Relaxed structures from a DFT study of these cases:
- an O vacancy with added NH near the interface of amorphous SiO2 on amorphous InGaZnO4 (model 2)
- an O vacancy near the interface of amorphous SiO2 on amorphous InGaZnO4 (model 2)

They can include metastable forms and reference structures, such as a clean host or a free molecule. Learned potentials proposed many of the starting structures, and made any amorphous part.

A periodic cell (Ga20HIn20NO149Si35Zn20), relaxed in r2SCAN:
246
Lattice="11 0 0 0 11 0 0 0 26.7144" pbc="T T T"
H 0.629 6.355 0
In 10.85 9.195 0.047
O 3.363 9.024 0.089
Zn 9.03 1.243 0.241
O 7.069 1.513 0.179
In 8.539 6.06 0.212
O 7.26 4.048 0.526
Zn 10.73 3.569 0.615
O 6.68 7.054 0.752
O 6.788 9.631 1.005
O 9.711 10.653 1.038
N 9.731 7.733 1.147
Ga 2.523 10.522 1.106
Zn 2.661 7.594 1.313
Zn 6.054 0.414 1.377
O 3.924 6.23 1.679
Zn 2.371 2.524 1.756
O 9.577 2.482 1.846
O 1.43 9.158 1.814
O 4.23 10.998 1.784
O 1.063 4.057 2.007
O 1.618 0.84 2.166
O 9.062 5.287 2.19
In 8.512 9.158 2.259
Zn 10.543 0.743 2.48
In 7.837 3.452 2.539
Zn 10.619 6.752 2.51
In 5.705 6.623 2.573
O 3.612 3.339 2.895
O 1.468 6.828 2.97
O 6.561 1.86 3.188
In 2.807 5.213 3.187
O 7.425 7.584 3.503
Ga 4.508 10.234 3.463
O 6.687 5.007 3.65
O 8.897 10.754 3.566
In 10.96 3.612 3.716
Ga 1.604 8.592 3.66
O 3.5 8.724 3.715
O 6.301 10.164 3.795
Ga 8.442 5.934 3.9
Zn 4.804 2.36 4.013
O 0.125 1.646 4.242
Zn 1.88 0.835 4.297
Ga 7.335 0.621 4.423
O 4.4 6.237 4.415
O 3.823 0.614 4.49
O 9.09 4.058 4.456
O 10.01 6.743 4.495
O 0.89 10.013 4.633
O 1.497 4.608 5.053
Zn 6.843 8.65 5.124
Zn 10.056 0.096 5.153
Ga 5.679 5.119 5.34
Ga 3.685 7.684 5.463
O 8.586 1.342 5.629
O 4.522 3.608 5.574
O 1.759 7.771 5.569
O 4.983 8.989 5.986
Ga 2.717 3.594 6.118
In 0.229 6.303 6.143
O 6.611 6.705 6.138
O 8.239 9.564 6.136
O 6.136 0.969 6.207
O 2.313 1.778 6.276
In 9.009 3.229 6.436
O 6.995 4.204 6.423
In 4.275 0.054 6.508
Ga 1.051 9.469 6.48
O 10.938 10.962 6.936
O 3.952 6.64 7.035
O 9.519 5.291 7.154
Zn 7.823 0.364 7.278
Zn 6.121 2.664 7.278
Ga 7.696 5.771 7.337
O 2.647 9.895 7.278
Ga 0.857 1.466 7.43
O 10.855 3.001 7.448
Zn 5.536 7.729 7.504
O 10.835 8.31 7.462
Ga 9.012 8.823 7.593
O 2.779 4.09 7.881
O 8.016 2.24 8.136
O 1.045 6.079 8.193
Ga 2.945 5.922 8.365
O 8.164 7.386 8.367
O 4.408 0.609 8.581
Zn 10.968 4.496 8.688
O 8.344 10.114 8.804
Zn 3.317 2.49 8.862
O 5.377 3.052 9.01
O 1.646 1.415 9.097
O 7.162 5.224 9.086
O 5.386 8.72 9.069
Ga 0.638 7.809 9.236
In 3.514 9.71 9.176
O 2.55 7.742 9.552
Ga 8.579 2.687 9.812
O 4.127 5.731 9.822
Ga 8.686 6.164 9.822
Ga 5.623 4.631 9.932
Zn 9.813 10.568 10.023
O 0.477 9.563 10.053
O 9.943 1.501 10.184
O 9.467 4.373 10.161
O 10.306 7.052 10.241
In 7.013 8.945 10.304
In 5.246 1.329 10.433
Ga 0.677 1.994 10.526
O 3.66 2.634 10.846
O 1.029 3.815 10.836
O 7.331 2.154 11.1
Ga 3.677 7.088 11.127
O 3.483 10.599 11.061
O 7.865 7.122 11.186
O 6.084 10.622 11.325
O 8.718 9.739 11.535
Ga 2.73 3.926 11.658
In 1.557 10.121 11.747
O 5.879 4.74 11.765
Zn 10.569 4.684 11.912
O 5.286 7.864 11.87
O 0.904 1.107 12.107
O 2.963 5.698 12.242
In 9.65 7.949 12.248
O 2.697 8.279 12.282
In 7.635 0.406 12.438
Zn 6.921 3.395 12.668
In 6.676 6.418 12.777
In 4.395 9.653 12.762
O 10.772 6.308 12.856
Zn 1.455 7.061 13.181
O 0.299 9.068 13.317
O 2.605 3.427 13.432
O 6.201 1.837 13.488
O 8.079 4.745 13.523
O 10.341 3.474 13.608
O 8.158 7.592 13.836
O 2.44 10.501 13.805
O 8.992 0.755 13.85
In 0.956 2.116 13.892
O 5.605 10.481 14.205
In 3.467 5.099 14.261
O 5.283 6.233 14.424
Si 1.136 9.867 14.495
Si 9.177 4.116 14.571
Si 5.625 1.001 14.761
O 0.17 0.086 15.008
Si 9.525 0.013 15.148
O 2.173 6.521 15.09
O 4.166 1.56 15.213
O 8.954 9.528 15.332
O 8.301 3.061 15.444
Si 8.172 8.13 15.36
O 4.033 8.255 15.621
O 1.651 2.502 15.734
O 9.866 5.044 15.733
Si 5.305 7.254 15.72
O 6.611 8.159 15.82
O 1.442 8.934 15.773
O 6.601 1.178 16.061
Si 3.183 2.442 16.121
Si 2.528 7.784 16.064
O 3.902 4.011 16.157
O 9.193 0.818 16.502
Si 7.988 1.891 16.509
O 8.898 7.27 16.503
O 5.096 6.247 16.974
Si 9.427 5.863 17.065
Si 4.669 4.763 17.438
O 2.568 7.526 17.646
O 3.202 1.977 17.654
O 5.947 3.927 17.877
O 8.267 5.103 17.899
O 7.988 2.459 18.022
O 10.6 6.181 18.137
O 0.784 0.78 18.357
Si 7.431 3.88 18.532
Si 2.038 1.784 18.75
O 3.665 4.827 18.675
O 1.402 3.189 19.238
Si 2.602 7.916 19.217
O 9.905 9.765 19.195
Si 10.881 0.053 19.508
O 3.024 9.45 19.487
Si 10.876 6.547 19.7
O 1.153 7.527 19.796
O 2.913 1.098 19.928
O 3.669 7.032 20.031
O 7.416 3.963 20.144
Si 3.814 5.439 20.178
O 9.936 1.145 20.267
O 9.696 7.425 20.403
O 0.128 5.142 20.489
Si 9.296 8.992 20.537
Si 2.577 10.635 20.51
Si 1.258 3.982 20.643
O 0.978 10.531 20.597
O 5.255 5.222 20.808
O 7.698 9.045 20.873
O 2.65 4.726 21.037
Si 6.525 4.45 21.415
O 7.73 0.549 21.716
Si 9.357 0.603 21.691
O 0.974 2.854 21.77
O 9.806 10 21.758
O 3.21 10.593 21.965
Si 7.215 10.029 22.106
O 5.949 3.169 22.216
O 5.628 9.808 22.224
O 7.318 5.442 22.388
O 9.975 1.522 22.864
Si 4.438 10.587 22.988
Si 0.403 2.243 23.145
O 5.074 1.005 23.423
O 9.678 5.151 23.409
O 8.706 7.508 23.363
Si 5.436 2.559 23.602
Si 8.273 5.959 23.595
O 7.829 9.865 23.605
O 1.306 1.197 24.014
O 4.03 3.221 24.137
O 0.374 3.451 24.2
O 1.112 5.914 24.173
Si 8.805 8.798 24.346
O 3.82 9.894 24.302
Si 10.84 4.928 24.471
O 6.567 2.868 24.736
O 3.323 7.317 24.785
O 10.276 9.256 24.771
O 7.701 5.725 25.056
Si 2.263 6.22 25.25
Si 3.981 8.703 25.362
O 5.562 8.493 25.509
Si 1.175 1.272 25.644
Si 3.557 3.38 25.67
O 2.923 4.856 25.82
O 8.082 8.445 25.769
O 10.435 5.054 26.064
O 10.789 1.891 26.213
O 2.413 2.301 26.209
O 1.455 10.811 26.276
Si 6.461 2.956 26.363
O 1.423 6.903 26.527
O 4.832 3.083 26.641
Si 6.711 8.44 26.613

A periodic cell (Ga20HIn20NO149Si35Zn20), relaxed in r2SCAN:
246
Lattice="11 0 0 0 11 0 0 0 26.7144" pbc="T T T"
O 6.921 1.302 0.101
In 0.025 9.128 0.082
O 3.557 9.095 0.134
Zn 8.979 1.179 0.213
O 7.164 3.776 0.534
Zn 10.715 3.519 0.625
O 6.743 6.795 0.711
H 9.212 7.506 0.77
Zn 5.864 0.009 0.941
O 6.799 9.359 0.951
O 9.74 10.635 1.008
Ga 2.564 10.561 1.12
Zn 2.688 7.597 1.242
N 9.858 7.928 1.422
Zn 2.33 2.609 1.722
O 3.997 6.283 1.692
O 4.238 0.058 1.824
O 9.5 2.424 1.752
O 1.511 9.209 1.837
O 0.982 4.125 2.019
O 9.006 5.303 2.024
O 1.633 0.898 2.147
Zn 10.763 6.523 2.341
In 8.514 9.3 2.341
Zn 10.555 0.797 2.44
In 7.89 3.419 2.636
In 5.752 6.689 2.602
O 3.523 3.362 2.96
O 1.538 6.852 2.961
In 2.888 5.29 3.213
O 6.588 2.016 3.414
O 7.466 7.641 3.488
Ga 4.577 10.278 3.495
O 8.929 10.896 3.576
O 6.749 5.072 3.65
Ga 1.648 8.61 3.651
O 3.551 8.774 3.748
In 0.087 3.667 3.84
Ga 8.501 5.992 3.785
O 6.378 10.196 3.776
Zn 4.798 2.42 4.02
O 0.172 1.679 4.239
Zn 1.92 0.847 4.253
O 9.144 4.064 4.396
O 4.454 6.284 4.435
O 10.107 6.658 4.397
O 3.859 0.649 4.502
Ga 7.345 0.689 4.484
O 0.922 10.038 4.621
O 1.562 4.669 5.104
Zn 6.877 8.682 5.144
Zn 10.101 0.147 5.158
Ga 5.742 5.157 5.337
Ga 3.721 7.74 5.476
O 4.566 3.665 5.599
O 1.788 7.802 5.559
O 8.636 1.368 5.691
O 5.033 9.036 5.997
In 0.251 6.35 6.133
O 8.309 9.577 6.106
Ga 2.774 3.636 6.154
O 6.639 6.745 6.153
O 6.18 0.971 6.25
O 2.369 1.818 6.294
In 9.037 3.273 6.427
O 7.044 4.237 6.418
In 4.295 0.097 6.524
Ga 1.086 9.499 6.466
O 10.985 10.991 6.936
O 3.966 6.691 7.043
O 9.551 5.327 7.134
Zn 7.872 0.408 7.316
Zn 6.158 2.7 7.275
Ga 7.734 5.809 7.336
O 2.684 9.904 7.272
Ga 0.894 1.5 7.422
O 10.896 3.039 7.421
O 10.864 8.332 7.445
Zn 5.562 7.754 7.513
Ga 9.044 8.85 7.585
O 2.806 4.127 7.916
O 8.043 2.294 8.149
O 1.063 6.108 8.191
Ga 2.966 5.967 8.375
O 8.201 7.417 8.375
O 4.422 0.628 8.596
Zn 0.007 4.514 8.684
O 8.371 10.139 8.795
Zn 3.341 2.51 8.872
O 5.402 3.073 9.007
O 1.667 1.439 9.095
O 7.191 5.252 9.08
O 5.41 8.737 9.079
Ga 0.657 7.826 9.228
In 3.537 9.722 9.176
O 2.569 7.754 9.553
Ga 8.601 2.713 9.826
O 4.167 5.763 9.818
Ga 8.715 6.183 9.825
Ga 5.651 4.653 9.924
O 0.5 9.584 10.03
Zn 9.834 10.584 10.027
O 9.959 1.517 10.18
O 9.495 4.394 10.16
O 10.331 7.075 10.246
In 7.04 8.955 10.301
In 5.28 1.348 10.43
Ga 0.693 1.998 10.524
O 1.044 3.818 10.835
O 3.688 2.638 10.852
O 7.353 2.162 11.11
Ga 3.701 7.089 11.132
O 3.493 10.597 11.064
O 7.882 7.13 11.188
O 6.099 10.63 11.315
O 8.735 9.744 11.528
Ga 2.742 3.918 11.658
In 1.569 10.117 11.737
O 5.901 4.744 11.758
Zn 10.582 4.681 11.915
O 5.302 7.866 11.879
O 0.914 1.103 12.102
O 2.983 5.688 12.238
In 9.663 7.952 12.253
O 2.705 8.269 12.278
In 7.641 0.405 12.44
Zn 6.921 3.393 12.678
In 6.69 6.418 12.774
In 4.401 9.649 12.756
O 10.777 6.303 12.862
Zn 1.471 7.038 13.161
O 0.305 9.07 13.296
O 2.604 3.413 13.43
O 6.19 1.833 13.488
O 8.085 4.741 13.527
O 10.348 3.468 13.605
O 9.005 0.729 13.848
O 8.168 7.584 13.836
O 2.452 10.491 13.799
In 0.958 2.104 13.889
O 5.615 10.467 14.193
In 3.479 5.074 14.257
O 5.291 6.213 14.417
Si 1.147 9.854 14.48
Si 9.18 4.101 14.57
Si 5.622 0.984 14.757
O 0.182 0.068 15.004
O 2.177 6.495 15.068
Si 9.54 10.986 15.144
O 4.166 1.528 15.232
O 8.972 9.502 15.339
O 8.302 3.028 15.419
Si 8.175 8.111 15.363
O 4.034 8.229 15.618
O 1.645 2.464 15.737
Si 5.308 7.231 15.714
O 1.442 8.907 15.749
O 9.855 5.015 15.75
O 6.61 8.143 15.814
O 6.611 1.143 16.047
Si 2.525 7.756 16.043
Si 3.172 2.404 16.135
O 3.883 3.978 16.149
O 9.207 0.794 16.494
Si 7.997 1.858 16.484
O 8.885 7.243 16.509
O 5.101 6.215 16.961
Si 9.397 5.832 17.076
Si 4.652 4.736 17.422
O 2.544 7.486 17.62
O 3.183 1.936 17.67
O 5.913 3.872 17.853
O 8.219 5.074 17.889
O 7.988 2.424 17.994
O 10.553 6.145 18.166
O 0.756 0.768 18.403
Si 7.399 3.828 18.502
O 3.628 4.823 18.642
Si 2.03 1.753 18.783
Si 2.57 7.902 19.183
O 1.411 3.171 19.25
O 9.871 9.756 19.255
O 2.981 9.442 19.427
Si 10.856 0.038 19.554
Si 10.857 6.527 19.718
O 1.126 7.518 19.772
O 2.896 1.059 19.97
O 3.642 7.034 20.007
O 7.37 3.848 20.11
Si 3.797 5.443 20.138
O 9.923 1.12 20.343
O 9.694 7.408 20.446
O 0.137 5.128 20.509
Si 2.556 10.578 20.514
Si 9.3 8.974 20.607
O 0.959 10.491 20.622
Si 1.272 3.971 20.651
O 5.267 5.24 20.697
O 2.667 4.72 21.028
O 7.709 9.03 20.968
Si 6.509 4.461 21.339
Si 9.397 0.581 21.79
O 1.002 2.835 21.77
O 9.827 9.969 21.838
O 7.776 0.522 21.902
O 3.186 10.412 21.963
O 7.393 5.514 22.154
Si 7.25 9.993 22.224
O 5.892 3.289 22.259
O 5.658 9.862 22.293
O 10.035 1.524 22.931
Si 4.404 10.592 22.985
Si 0.465 2.257 23.172
O 4.835 1.115 23.276
O 9.629 4.979 23.378
O 8.853 7.397 23.375
Si 8.273 5.879 23.456
Si 5.284 2.624 23.578
O 7.831 9.7 23.719
O 1.367 1.201 24.027
O 3.933 3.355 24.158
O 0.499 3.492 24.2
O 0.937 6.018 24.304
Si 8.887 8.66 24.395
O 3.946 9.925 24.372
Si 10.782 4.894 24.484
O 6.42 2.738 24.74
O 7.478 5.58 24.804
O 3.227 7.367 24.795
O 10.304 9.213 24.851
Si 2.073 6.39 25.401
Si 4.028 8.664 25.372
O 5.602 8.281 25.466
Si 1.171 1.276 25.651
Si 3.432 3.509 25.688
O 8.187 8.126 25.794
O 2.779 4.967 25.901
O 10.188 4.879 26.018
O 10.75 1.853 26.163
O 2.325 2.386 26.236
O 1.522 10.827 26.28
Si 6.29 2.753 26.357
O 4.704 3.084 26.648
O 1.344 7.161 26.609
Si 6.764 8.165 26.553
In 8.237 5.479 26.693

A periodic cell (Ga20HIn20NO149Si35Zn20, charge +1, net moment 1 μB), relaxed in r2SCAN:
246
Lattice="11 0 0 0 11 0 0 0 26.7144" pbc="T T T"
In 8.311 5.643 0.044
H 0.606 6.389 0.023
O 6.982 1.379 0.134
O 3.439 9.035 0.108
In 10.872 9.334 0.066
Zn 8.983 1.287 0.238
O 7.235 3.869 0.517
Zn 10.747 3.556 0.63
O 6.735 6.876 0.756
O 6.799 9.457 0.948
Zn 5.906 0.149 1.041
Ga 2.525 10.541 1.12
O 9.653 10.715 1.053
Zn 2.676 7.613 1.304
N 9.9 8.015 1.45
O 3.952 6.256 1.667
O 4.216 0.013 1.793
O 9.527 2.508 1.794
Zn 2.349 2.56 1.763
O 1.429 9.178 1.795
O 1.028 4.104 2.018
O 9.025 5.399 2.06
O 1.609 0.867 2.156
In 8.431 9.311 2.381
Zn 10.516 0.821 2.496
Zn 10.655 6.627 2.513
In 7.863 3.456 2.636
In 5.7 6.68 2.605
O 3.579 3.367 2.91
O 1.499 6.852 2.938
In 2.845 5.259 3.204
O 6.575 2.009 3.37
O 7.421 7.652 3.497
Ga 4.553 10.268 3.49
O 6.716 5.076 3.646
O 8.907 10.908 3.598
Ga 1.607 8.615 3.655
O 3.513 8.763 3.688
O 6.365 10.215 3.744
In 0.047 3.667 3.814
Ga 8.438 6.005 3.861
Zn 4.793 2.42 4.033
O 0.149 1.688 4.245
Zn 1.897 0.854 4.3
O 9.117 4.107 4.394
O 4.417 6.283 4.411
O 3.847 0.645 4.492
Ga 7.32 0.714 4.5
O 10.035 6.732 4.458
O 0.899 10.047 4.618
O 1.531 4.67 5.073
Zn 10.061 0.146 5.187
Zn 6.854 8.701 5.155
Ga 5.692 5.162 5.351
Ga 3.687 7.734 5.459
O 1.76 7.8 5.539
O 4.52 3.674 5.583
O 8.623 1.409 5.69
O 4.997 9.04 5.948
O 6.613 6.752 6.132
O 8.294 9.597 6.103
O 6.17 0.979 6.227
Ga 2.732 3.643 6.152
In 0.213 6.358 6.178
O 2.332 1.821 6.268
O 7.008 4.243 6.409
In 4.284 0.101 6.523
In 9.033 3.303 6.453
Ga 1.066 9.505 6.472
O 10.97 0 6.936
O 3.954 6.682 7.018
O 9.51 5.345 7.105
Zn 7.873 0.429 7.328
Zn 6.158 2.702 7.291
Ga 7.702 5.821 7.332
O 2.674 9.899 7.258
Ga 0.873 1.513 7.427
O 10.899 3.069 7.437
O 10.847 8.339 7.44
Zn 5.534 7.766 7.498
Ga 9.022 8.859 7.589
O 2.774 4.137 7.912
O 8.033 2.307 8.152
O 1.049 6.112 8.198
Ga 2.957 5.985 8.373
O 8.174 7.424 8.363
O 4.412 0.641 8.581
Zn 0.108 4.471 8.786
O 8.36 10.149 8.792
Zn 3.336 2.523 8.869
O 5.382 3.081 9.006
O 5.399 8.77 9.046
O 1.667 1.442 9.085
O 7.182 5.25 9.07
Ga 0.647 7.841 9.236
In 3.517 9.74 9.177
O 2.562 7.762 9.536
Ga 8.594 2.718 9.836
O 4.167 5.78 9.802
Ga 8.708 6.181 9.815
Ga 5.644 4.66 9.924
O 0.496 9.599 10.028
Zn 9.814 10.584 10.042
O 9.959 1.52 10.158
O 9.485 4.399 10.166
O 10.312 7.091 10.233
In 7.01 8.947 10.312
In 5.261 1.354 10.44
Ga 0.692 1.989 10.521
O 3.666 2.647 10.847
O 1.03 3.832 10.781
O 7.34 2.161 11.105
Ga 3.697 7.097 11.13
O 3.482 10.614 11.06
O 7.87 7.125 11.179
O 6.082 10.634 11.311
O 8.715 9.743 11.528
Ga 2.725 3.933 11.649
In 1.56 10.122 11.744
O 5.888 4.748 11.753
Zn 10.56 4.68 11.92
O 5.303 7.882 11.857
O 0.908 1.112 12.1
O 2.978 5.698 12.227
In 9.649 7.953 12.253
O 2.705 8.279 12.268
In 7.617 0.401 12.454
Zn 6.915 3.399 12.673
O 10.779 6.31 12.842
In 6.681 6.42 12.773
In 4.393 9.659 12.758
Zn 1.463 7.058 13.169
O 0.305 9.066 13.301
O 2.564 3.434 13.416
O 6.176 1.845 13.481
O 8.082 4.751 13.509
O 10.338 3.476 13.592
O 9.008 0.754 13.829
O 8.159 7.586 13.83
O 2.445 10.494 13.796
In 0.939 2.107 13.895
O 5.623 10.479 14.185
In 3.459 5.08 14.258
O 5.275 6.221 14.409
Si 1.141 9.859 14.486
Si 9.172 4.114 14.559
Si 5.615 0.996 14.756
O 0.173 0.076 14.995
Si 9.529 0.006 15.13
O 2.171 6.513 15.071
O 4.153 1.531 15.221
O 8.942 9.528 15.31
O 8.292 3.046 15.409
Si 8.171 8.123 15.355
O 4.033 8.241 15.618
O 1.637 2.473 15.735
O 9.855 5.032 15.729
Si 5.3 7.233 15.712
O 6.612 8.131 15.819
O 1.441 8.923 15.76
O 6.602 1.166 16.046
Si 3.164 2.406 16.131
O 3.875 3.979 16.149
Si 2.525 7.771 16.051
O 9.199 0.812 16.482
Si 7.991 1.879 16.479
O 8.92 7.277 16.493
O 5.08 6.217 16.957
Si 9.404 5.854 17.055
Si 4.644 4.737 17.422
O 2.55 7.503 17.631
O 3.175 1.93 17.664
O 5.912 3.884 17.857
O 8.207 5.11 17.852
O 7.997 2.455 17.987
O 10.558 6.14 18.155
O 0.752 0.753 18.405
Si 7.407 3.862 18.484
O 3.629 4.811 18.652
Si 2.024 1.746 18.775
O 1.397 3.158 19.249
Si 2.575 7.895 19.199
O 9.882 9.736 19.257
O 2.983 9.432 19.47
Si 10.855 0.027 19.558
Si 10.857 6.515 19.708
O 1.129 7.501 19.782
O 2.894 1.062 19.964
O 3.645 7.018 20.018
O 7.402 3.914 20.095
Si 3.791 5.425 20.149
O 9.901 1.099 20.34
O 9.693 7.386 20.445
O 0.121 5.116 20.504
Si 2.553 10.59 20.527
Si 1.256 3.961 20.645
Si 9.298 8.95 20.597
O 0.954 10.504 20.644
O 5.245 5.207 20.748
O 2.648 4.707 21.033
O 7.704 8.992 20.952
Si 6.522 4.451 21.341
Si 9.367 0.553 21.779
O 0.971 2.838 21.778
O 9.806 9.945 21.84
O 7.745 0.482 21.887
O 3.188 10.478 21.984
O 5.965 3.217 22.223
O 7.362 5.495 22.22
Si 7.226 9.948 22.199
O 5.635 9.77 22.272
O 9.998 1.499 22.928
Si 4.43 10.561 22.983
Si 0.427 2.233 23.159
O 4.995 1.03 23.324
O 9.629 4.976 23.399
O 8.861 7.386 23.402
Si 8.269 5.873 23.493
Si 5.395 2.562 23.56
O 7.79 9.674 23.711
O 1.335 1.184 24.022
O 4.008 3.244 24.121
O 0.452 3.448 24.224
O 1.031 5.945 24.193
Si 8.862 8.665 24.392
O 3.92 9.908 24.366
Si 10.812 4.889 24.459
O 6.517 2.772 24.727
O 3.275 7.343 24.781
O 10.286 9.241 24.821
O 7.531 5.598 24.878
Si 2.214 6.245 25.242
Si 4.031 8.671 25.376
O 5.604 8.329 25.507
Si 1.173 1.29 25.643
Si 3.518 3.401 25.647
O 2.885 4.879 25.8
O 8.204 8.158 25.832
O 10.334 5.03 26.045
O 10.775 1.889 26.204
O 2.384 2.331 26.213
Si 6.379 2.824 26.342
O 1.472 10.828 26.28
O 1.395 6.928 26.535
O 4.779 3.064 26.632
Si 6.774 8.237 26.589

A periodic cell (Ga20HIn20NO149Si35Zn20, charge +1, net moment 1 μB), relaxed in r2SCAN:
246
Lattice="11 0 0 0 11 0 0 0 26.7144" pbc="T T T"
O 6.936 1.313 0.126
In 0.141 9.133 0.063
Zn 8.989 1.099 0.215
O 3.57 9.095 0.151
Zn 10.677 3.486 0.608
O 7.172 3.798 0.56
O 6.72 6.803 0.71
H 9.175 7.753 0.696
Zn 5.838 0.024 0.916
O 6.793 9.377 0.928
O 9.754 10.521 1.029
Ga 2.577 10.583 1.141
Zn 2.72 7.604 1.246
N 9.778 7.991 1.485
O 9.459 2.381 1.722
Zn 2.28 2.628 1.708
O 3.984 6.248 1.68
O 4.242 0.067 1.842
O 1.5 9.222 1.818
O 0.917 4.145 2.008
O 9.072 5.447 1.961
O 1.611 0.903 2.149
Zn 10.785 6.439 2.265
Zn 10.552 0.784 2.469
In 8.362 9.335 2.459
In 7.871 3.382 2.64
In 5.737 6.663 2.592
O 1.519 6.87 2.897
O 3.455 3.351 2.978
In 2.87 5.298 3.221
O 6.554 2.01 3.43
O 7.443 7.628 3.501
Ga 4.592 10.258 3.505
O 6.769 5.062 3.609
Ga 1.627 8.61 3.645
O 8.925 10.964 3.562
O 3.543 8.76 3.704
Ga 8.515 5.99 3.782
O 6.412 10.186 3.751
In 0.108 3.672 3.872
Zn 4.757 2.415 4.011
O 0.163 1.684 4.239
Zn 1.921 0.862 4.282
O 9.134 4.069 4.328
O 10.132 6.66 4.346
O 4.458 6.277 4.412
O 3.869 0.627 4.508
Ga 7.322 0.713 4.53
O 0.913 10.047 4.606
O 1.57 4.697 5.092
Zn 10.082 0.144 5.174
Zn 6.874 8.66 5.187
Ga 5.74 5.148 5.322
Ga 3.713 7.738 5.453
O 1.782 7.801 5.519
O 4.556 3.67 5.583
O 8.644 1.396 5.702
O 5.027 9.036 5.958
In 0.229 6.371 6.139
O 6.615 6.744 6.137
O 8.353 9.571 6.052
O 6.199 0.957 6.247
Ga 2.77 3.652 6.155
O 2.348 1.835 6.256
In 9.047 3.304 6.431
O 7.041 4.236 6.388
In 4.307 0.088 6.532
Ga 1.085 9.51 6.457
O 10.99 0.003 6.928
O 9.526 5.351 7.043
O 3.949 6.688 7.013
Zn 7.902 0.446 7.348
Zn 6.169 2.708 7.277
Ga 7.728 5.822 7.316
O 2.692 9.892 7.252
Ga 0.888 1.519 7.411
O 10.911 3.075 7.417
O 10.869 8.339 7.421
Zn 5.533 7.743 7.512
Ga 9.045 8.858 7.568
O 2.787 4.139 7.916
O 8.046 2.324 8.146
O 1.053 6.113 8.183
O 8.202 7.421 8.345
Ga 2.96 5.991 8.37
O 4.418 0.641 8.583
Zn 0.134 4.467 8.774
O 8.374 10.145 8.768
Zn 3.347 2.52 8.865
O 5.395 3.082 8.994
O 5.408 8.77 9.043
O 1.674 1.447 9.073
O 7.199 5.252 9.051
Ga 0.655 7.838 9.221
In 3.523 9.736 9.177
O 2.568 7.756 9.53
Ga 8.605 2.724 9.832
O 4.187 5.789 9.788
Ga 8.72 6.184 9.807
Ga 5.659 4.664 9.909
O 0.505 9.6 10.009
Zn 9.821 10.581 10.03
O 9.965 1.518 10.143
O 9.499 4.402 10.153
O 10.322 7.095 10.227
In 7.013 8.944 10.311
In 5.277 1.36 10.432
Ga 0.698 1.983 10.511
O 3.68 2.645 10.839
O 1.036 3.827 10.771
O 7.353 2.161 11.101
Ga 3.708 7.091 11.124
O 3.483 10.608 11.057
O 7.876 7.122 11.169
O 6.087 10.635 11.298
O 8.717 9.741 11.512
Ga 2.73 3.924 11.641
O 5.907 4.746 11.736
In 1.56 10.117 11.733
Zn 10.566 4.671 11.917
O 5.311 7.882 11.851
O 0.91 1.108 12.092
O 2.989 5.688 12.215
In 9.654 7.95 12.244
O 2.708 8.269 12.26
In 7.614 0.395 12.45
Zn 6.922 3.397 12.671
O 10.781 6.304 12.834
In 6.689 6.416 12.766
In 4.388 9.652 12.755
Zn 1.469 7.043 13.154
O 0.303 9.068 13.28
O 2.562 3.426 13.406
O 6.171 1.845 13.473
O 8.083 4.745 13.516
O 10.339 3.471 13.592
O 9.002 0.728 13.829
O 8.165 7.582 13.82
O 2.446 10.486 13.787
In 0.94 2.099 13.89
O 5.624 10.478 14.168
In 3.462 5.069 14.25
O 5.274 6.216 14.392
Si 1.14 9.852 14.471
Si 9.173 4.104 14.564
Si 5.612 0.992 14.747
O 0.175 0.07 14.985
O 2.168 6.499 15.054
Si 9.532 10.985 15.129
O 4.152 1.524 15.221
Si 8.168 8.109 15.35
O 8.968 9.498 15.319
O 8.297 3.027 15.405
O 4.024 8.233 15.596
O 1.638 2.466 15.73
O 9.85 5.017 15.744
Si 5.297 7.232 15.693
O 1.431 8.907 15.739
O 6.6 8.143 15.787
O 6.603 1.148 16.033
Si 2.519 7.759 16.032
Si 3.163 2.401 16.132
O 3.873 3.975 16.138
O 9.198 0.791 16.478
Si 7.991 1.858 16.473
O 8.871 7.241 16.498
O 5.089 6.215 16.938
Si 9.39 5.835 17.072
Si 4.647 4.737 17.409
O 2.543 7.493 17.61
O 3.174 1.935 17.667
O 5.911 3.873 17.832
O 8.217 5.072 17.887
O 7.985 2.422 17.983
O 10.543 6.156 18.162
O 0.751 0.769 18.416
Si 7.393 3.825 18.489
O 3.63 4.824 18.634
Si 2.027 1.755 18.786
Si 2.569 7.907 19.174
O 1.407 3.171 19.256
O 9.869 9.761 19.279
O 2.977 9.448 19.424
Si 10.858 0.041 19.572
Si 10.854 6.534 19.713
O 1.125 7.522 19.765
O 2.898 1.065 19.973
O 3.644 7.04 19.994
O 7.354 3.834 20.099
Si 3.796 5.449 20.128
O 9.925 1.12 20.369
O 0.131 5.135 20.506
O 9.697 7.409 20.459
Si 2.562 10.582 20.514
Si 1.269 3.983 20.648
Si 9.304 8.973 20.627
O 0.965 10.499 20.641
O 5.26 5.24 20.702
O 2.663 4.731 21.022
O 7.715 9.027 21.007
Si 6.507 4.461 21.328
Si 9.407 0.576 21.814
O 1.001 2.861 21.786
O 9.835 9.964 21.865
O 7.788 0.519 21.951
O 3.209 10.418 21.96
O 7.41 5.519 22.122
O 5.906 3.304 22.281
Si 7.265 9.989 22.263
O 5.675 9.861 22.356
O 10.052 1.514 22.957
Si 4.407 10.605 23
Si 0.476 2.261 23.176
O 4.834 1.129 23.302
O 9.623 4.95 23.382
Si 8.273 5.863 23.434
O 8.879 7.375 23.392
Si 5.293 2.638 23.593
O 7.856 9.685 23.761
O 1.392 1.208 24.029
O 3.945 3.374 24.183
O 0.496 3.475 24.237
O 0.92 6.014 24.325
Si 8.904 8.631 24.412
O 3.924 9.941 24.387
Si 10.773 4.88 24.489
O 6.427 2.745 24.764
O 7.451 5.574 24.772
O 3.202 7.38 24.823
O 10.321 9.168 24.895
Si 2.056 6.389 25.416
Si 4.023 8.676 25.374
O 5.601 8.29 25.45
Si 1.192 1.277 25.648
Si 3.441 3.523 25.708
O 8.196 8.085 25.818
O 2.768 4.976 25.927
O 10.17 4.871 26.023
O 10.753 1.794 26.186
O 2.324 2.399 26.252
O 1.565 10.829 26.275
Si 6.3 2.766 26.377
Si 6.749 8.167 26.547
O 1.316 7.168 26.631
O 4.711 3.096 26.673
In 8.216 5.502 26.651
